Relaxed structures: Pm-3m ThRh3(100) on Cmcm BaPd(010)

5 cells of ThRh3(100) on 4 of BaPd(010), with [02-1] along [100]; the film is strained by +0.7% and −4.0% in the plane and +1.7% along its normal. The learned potential PET-MAD placed the film on the substrate, for up to three pairs of terminations. DFT then relaxed up to 6 Å on each side of the interface, with the rest of the substrate held and the rest of the film rigid, and the same atoms of each slab alone.

The interface (16 Ba, 16 Pd, 45 Rh and 15 Th atoms), relaxed in r2SCAN+rVV10:
92
Lattice="8.7894 0 0 0 9.2219 0 0 0 34.56" pbc="T T F"
Ba 2.198 1.16 6.506
Ba 6.592 1.16 6.506
Ba 2.198 5.771 6.506
Ba 6.592 5.771 6.506
Pd 4.391 3.467 7.486
Pd 8.786 3.467 7.486
Pd 4.391 8.078 7.486
Pd 8.786 8.078 7.486
Pd 0.003 1.16 8.987
Pd 4.398 1.16 8.987
Pd 0.003 5.771 8.987
Pd 4.398 5.771 8.987
Ba 2.195 3.462 9.826
Ba 6.59 3.462 9.826
Ba 2.195 8.073 9.826
Ba 6.59 8.073 9.826
Ba 0.075 1.125 12.338
Ba 8.704 5.746 12.386
Ba 4.323 1.208 12.461
Ba 4.496 5.822 12.58
Pd 2.164 3.845 12.989
Pd 6.636 8.453 13.026
Pd 6.522 3.433 13.237
Pd 2.277 8.139 13.35
Pd 6.474 1.317 15.096
Pd 2.392 5.909 15.159
Ba 0.174 2.896 15.334
Ba 8.678 7.553 15.394
Pd 6.497 5.019 15.501
Ba 3.799 3.191 15.577
Ba 4.839 8.002 15.594
Pd 2.149 0.378 15.786
Rh 6.145 2.998 17.434
Rh 8.222 4.577 17.549
Rh 4.697 5.461 17.495
Rh 6.996 6.853 17.605
Rh 6.572 0.39 17.716
Rh 2.026 5.006 17.737
Rh 2.775 7.593 17.661
Rh 3.949 1.159 17.753
Rh 1.367 2.31 17.799
Rh 0.335 8.92 17.817
Th 4.69 8.552 19.628
Th 8.261 1.489 19.697
Th 3.126 3.159 19.664
Th 6.454 5.006 19.711
Th 1.071 6.878 19.657
Rh 2.117 0.396 19.828
Rh 5.615 2.136 19.865
Rh 0.458 4.101 19.919
Rh 3.727 5.93 19.885
Rh 7.355 7.934 19.949
Rh 3.841 1.287 21.829
Rh 1.245 2.25 21.839
Rh 7.382 3.193 21.819
Rh 4.73 4.076 21.822
Rh 8.239 5.966 21.808
Rh 5.583 6.876 21.806
Rh 2.948 7.786 21.828
Rh 0.352 8.748 21.843
Rh 6.471 0.435 21.856
Rh 2.096 5.034 21.866
Rh 2.091 0.415 23.891
Th 8.244 1.337 23.906
Rh 5.606 2.26 23.891
Th 2.971 3.182 23.906
Rh 0.333 4.104 23.891
Th 6.486 5.026 23.906
Rh 3.848 5.948 23.891
Th 1.213 6.87 23.906
Rh 7.364 7.793 23.891
Th 4.729 8.715 23.906
Rh 6.487 0.412 25.994
Rh 3.845 1.337 25.987
Rh 1.213 2.257 25.994
Rh 7.361 3.181 25.987
Rh 4.729 4.101 25.994
Rh 2.088 5.026 25.987
Rh 8.245 5.945 25.994
Rh 5.603 6.87 25.987
Rh 2.971 7.79 25.994
Rh 0.33 8.715 25.987
Rh 2.094 0.409 27.892
Rh 5.61 2.254 27.892
Rh 0.336 4.098 27.892
Rh 3.852 5.942 27.892
Rh 7.368 7.787 27.892
Th 8.248 1.336 28.09
Th 2.974 3.181 28.09
Th 6.49 5.025 28.09
Th 1.216 6.87 28.09
Th 4.732 8.714 28.09

The strained slab of Pm-3m ThRh3(100) alone (45 Rh and 15 Th atoms), relaxed in r2SCAN+rVV10:
60
Lattice="8.7894 0 0 0 9.2219 0 0 0 24" pbc="T T F"
Rh 5.95 3.215 6.784
Rh 8.223 4.494 6.752
Rh 4.79 5.562 6.751
Rh 7.063 6.841 6.784
Rh 1.273 2.377 6.946
Rh 2.952 7.68 6.945
Rh 6.507 0.418 6.998
Rh 3.891 1.241 6.961
Rh 2.113 5.028 6.993
Rh 0.335 8.817 6.961
Th 8.286 1.467 8.797
Th 3.12 3.165 8.768
Th 1.105 6.89 8.766
Th 4.729 8.588 8.796
Th 6.507 5.028 8.908
Rh 2.113 0.416 8.994
Rh 5.626 2.149 9.106
Rh 0.46 4.107 9.085
Rh 3.764 5.948 9.084
Rh 7.388 7.906 9.106
Rh 6.507 0.417 11.007
Rh 3.85 1.303 10.995
Rh 1.258 2.247 10.985
Rh 7.404 3.173 10.976
Rh 4.731 4.083 10.975
Rh 2.112 5.029 11.008
Rh 8.282 5.974 10.975
Rh 5.609 6.882 10.976
Rh 2.966 7.809 10.984
Rh 0.375 8.752 10.995
Rh 2.112 0.417 13.048
Rh 5.627 2.262 13.048
Rh 0.354 4.106 13.048
Rh 3.869 5.951 13.048
Rh 7.385 7.795 13.048
Th 8.265 1.339 13.064
Th 2.992 3.184 13.064
Th 6.507 5.028 13.064
Th 1.234 6.873 13.064
Th 4.75 8.717 13.064
Rh 3.867 1.339 15.145
Rh 7.382 3.184 15.145
Rh 2.109 5.028 15.145
Rh 5.625 6.873 15.145
Rh 0.351 8.717 15.145
Rh 6.508 0.415 15.152
Rh 1.234 2.259 15.152
Rh 4.75 4.103 15.152
Rh 8.266 5.948 15.152
Rh 2.992 7.792 15.152
Rh 2.115 0.411 17.049
Rh 5.631 2.256 17.049
Rh 0.357 4.1 17.049
Rh 3.873 5.945 17.049
Rh 7.389 7.789 17.049
Th 8.269 1.339 17.248
Th 2.995 3.183 17.248
Th 6.511 5.027 17.248
Th 1.237 6.872 17.248
Th 4.753 8.716 17.248

The interface (16 Ba, 16 Pd, 45 Rh and 15 Th atoms), relaxed in r2SCAN+rVV10:
92
Lattice="8.7894 0 0 0 9.2219 0 0 0 35.84" pbc="T T F"
Ba 2.198 1.16 6.819
Ba 6.592 1.16 6.819
Ba 2.198 5.771 6.819
Ba 6.592 5.771 6.819
Pd 4.391 3.467 7.798
Pd 8.786 3.467 7.798
Pd 4.391 8.078 7.798
Pd 8.786 8.078 7.798
Pd 0.003 1.16 9.299
Pd 4.398 1.16 9.299
Pd 0.003 5.771 9.299
Pd 4.398 5.771 9.299
Ba 2.195 3.462 10.138
Ba 6.59 3.462 10.138
Ba 2.195 8.073 10.138
Ba 6.59 8.073 10.138
Ba 4.47 1.13 12.746
Ba 8.71 1.192 12.734
Ba 4.299 5.736 12.707
Ba 0.088 5.807 12.709
Pd 6.558 7.937 13.334
Pd 6.618 3.596 13.355
Pd 2.226 3.176 13.531
Pd 2.159 8.354 13.542
Pd 6.584 5.778 15.14
Ba 4.541 3.41 15.815
Ba 0.073 3.62 15.81
Ba 4.326 7.95 15.816
Ba 8.605 8.174 15.801
Pd 2.191 1.164 15.877
Pd 6.584 1.198 16.67
Pd 2.171 5.819 16.735
Rh 2.177 1.222 18.641
Th 6.578 5.823 18.622
Rh 7.451 8.567 18.842
Th 4.792 0.351 18.924
Th 8.349 2.082 18.934
Rh 5.692 3.083 18.852
Th 3.015 3.963 18.939
Rh 0.402 4.923 18.856
Rh 3.956 6.736 18.862
Th 1.342 7.702 18.932
Rh 5.686 7.639 20.849
Rh 0.441 0.306 20.921
Rh 6.571 1.215 20.929
Rh 3.914 2.127 20.92
Rh 1.293 3.041 20.926
Rh 7.46 4.02 20.851
Rh 4.849 4.905 20.855
Rh 2.177 5.83 20.936
Rh 8.297 6.753 20.852
Rh 3.062 8.617 20.924
Th 4.821 0.281 22.989
Rh 2.178 1.218 23.032
Th 8.323 2.155 22.989
Rh 5.695 3.066 23.003
Th 3.068 3.99 22.984
Rh 0.416 4.912 23.007
Th 6.573 5.83 22.955
Rh 3.939 6.745 23.006
Th 1.287 7.669 22.984
Rh 7.449 8.591 23.004
Rh 0.418 0.298 25.062
Rh 6.574 1.217 25.056
Rh 3.933 2.142 25.062
Rh 1.3 3.061 25.056
Rh 7.449 3.987 25.062
Rh 4.816 4.905 25.056
Rh 2.176 5.831 25.062
Rh 8.332 6.75 25.056
Rh 5.691 7.675 25.062
Rh 3.058 8.594 25.056
Rh 2.178 1.22 27.111
Rh 5.693 3.065 27.111
Rh 0.42 4.909 27.111
Rh 3.936 6.754 27.111
Rh 7.451 8.598 27.111
Th 4.816 0.299 27.151
Th 8.332 2.143 27.151
Th 3.058 3.988 27.151
Th 6.574 5.832 27.151
Th 1.301 7.676 27.151
Rh 0.419 0.296 29.08
Rh 6.579 1.209 29.079
Rh 3.935 2.14 29.08
Rh 1.305 3.054 29.079
Rh 7.45 3.985 29.08
Rh 4.821 4.898 29.079
Rh 2.177 5.829 29.08
Rh 8.337 6.742 29.079
Rh 5.693 7.674 29.08
Rh 3.063 8.587 29.079

The strained slab of Pm-3m ThRh3(100) alone (45 Rh and 15 Th atoms), relaxed in r2SCAN+rVV10:
60
Lattice="8.7894 0 0 0 9.2219 0 0 0 24" pbc="T T F"
Th 4.812 0.305 6.848
Th 8.327 2.15 6.848
Th 3.054 3.994 6.848
Th 6.569 5.838 6.848
Th 1.296 7.683 6.848
Rh 2.175 1.226 7.065
Rh 5.691 3.07 7.065
Rh 0.417 4.915 7.065
Rh 3.933 6.759 7.065
Rh 7.448 8.603 7.065
Rh 6.569 1.226 8.947
Rh 1.296 3.071 8.947
Rh 4.811 4.915 8.947
Rh 8.327 6.759 8.947
Rh 3.054 8.604 8.947
Rh 0.416 0.304 8.961
Rh 3.932 2.149 8.961
Rh 7.448 3.993 8.961
Rh 2.174 5.837 8.961
Rh 5.69 7.682 8.961
Th 4.81 0.305 11.035
Th 8.325 2.15 11.035
Th 3.052 3.994 11.035
Th 6.568 5.838 11.035
Th 1.294 7.683 11.035
Rh 2.174 1.227 11.067
Rh 5.689 3.071 11.067
Rh 0.416 4.915 11.067
Rh 3.931 6.76 11.067
Rh 7.447 8.604 11.067
Rh 0.413 0.307 13.117
Rh 6.569 1.226 13.111
Rh 3.929 2.151 13.117
Rh 1.295 3.07 13.111
Rh 7.445 3.996 13.117
Rh 4.811 4.914 13.111
Rh 2.171 5.84 13.117
Rh 8.327 6.759 13.111
Rh 5.687 7.684 13.117
Rh 3.053 8.603 13.111
Th 4.812 0.308 15.206
Rh 2.173 1.23 15.166
Th 8.328 2.152 15.206
Rh 5.689 3.074 15.166
Th 3.054 3.997 15.206
Rh 0.415 4.918 15.166
Th 6.57 5.841 15.206
Rh 3.931 6.763 15.166
Th 1.296 7.686 15.206
Rh 7.447 8.607 15.166
Rh 0.414 0.305 17.136
Rh 6.574 1.218 17.135
Rh 3.93 2.149 17.136
Rh 1.301 3.063 17.135
Rh 7.446 3.994 17.136
Rh 4.816 4.907 17.135
Rh 2.172 5.838 17.136
Rh 8.332 6.751 17.135
Rh 5.688 7.683 17.136
Rh 3.059 8.596 17.135
